Relaxed surfaces of GaTeBr (Pnnm)

Miller indices refer to the conventional cell with roughly a = 6.0 Å, b = 15.3 Å, c = 4.1 Å. A slab's termination, or an adsorbate's site, needn't be the most stable one. Unless it was free, the lattice is the bulk crystal's, which may come from another functional.

A (010) slab (4 Br, 4 Ga and 4 Te atoms), relaxed in r2SCAN+rVV10:
12
Lattice="4.0873 0 0 0 5.9872 0 0 0 27.2156" pbc="T T F"
Br 0 4.562 7.071
Te 2.044 1.509 8.486
Ga 0 3.144 8.913
Ga 2.044 0.133 10.723
Te 0 4.497 11.168
Br 2.044 1.608 12.531
Br 2.044 4.379 14.685
Te 0 1.49 16.048
Ga 2.044 5.854 16.492
Ga 0 2.843 18.303
Te 2.044 4.478 18.73
Br 0 1.426 20.145
